Relaxed surfaces of GaScO3 (C2/m)

Miller indices refer to the conventional cell with roughly a = 12.7 Å, b = 3.2 Å, c = 5.9 Å, beta = 102.5°. A slab's termination, or an adsorbate's site, needn't be the most stable one. Unless it was free, the lattice is the bulk crystal's, which may come from another functional.

A (100) slab with H added as an adsorbate (Ga8HO24Sc8, net moment 0.6 μB), relaxed in r2SCAN with the first 26 atoms held:
41
Lattice="-6.3337 0 0 -3.1669 -5.9489 0 0 0 25.4608" pbc="T T F"
O -6.334 -5.543 6.298
O -3.167 -5.543 6.298
O -6.334 -2.868 6.325
O -3.167 -2.868 6.325
Sc -7.917 -4.21 6.56
Sc -4.75 -4.21 6.56
Ga -6.334 -1.225 7.153
Ga -3.167 -1.225 7.153
O -4.75 -1.209 8.174
O -1.583 -1.209 8.174
O -7.917 -4.236 8.581
O -4.75 -4.236 8.581
Ga -6.334 -4.192 9.565
Ga -3.167 -4.192 9.565
Sc -4.75 -1.271 10.254
Sc -1.583 -1.271 10.254
O -6.334 -2.563 10.373
O -3.167 -2.563 10.373
O -6.334 -5.768 10.518
O -3.167 -5.768 10.518
O -4.75 -1.062 12.443
O -1.583 -1.062 12.443
O -7.917 -4.267 12.587
O -4.75 -4.267 12.587
Sc -6.334 -5.559 12.707
Sc -3.167 -5.559 12.707
Ga -4.75 -2.64 13.416
Ga -1.583 -2.63 13.416
O -6.331 -2.603 14.44
O -3.17 -2.602 14.44
O -6.318 -5.654 14.8
O -3.181 -5.654 14.8
Ga -7.916 -5.56 15.726
Ga -4.75 -5.634 15.848
Sc -6.384 -2.702 16.456
Sc -3.116 -2.701 16.456
O -7.917 -3.998 16.709
O -4.75 -3.951 16.653
O -1.583 -1.321 16.721
O -4.749 -1.191 16.898
H -4.751 -0.899 17.832
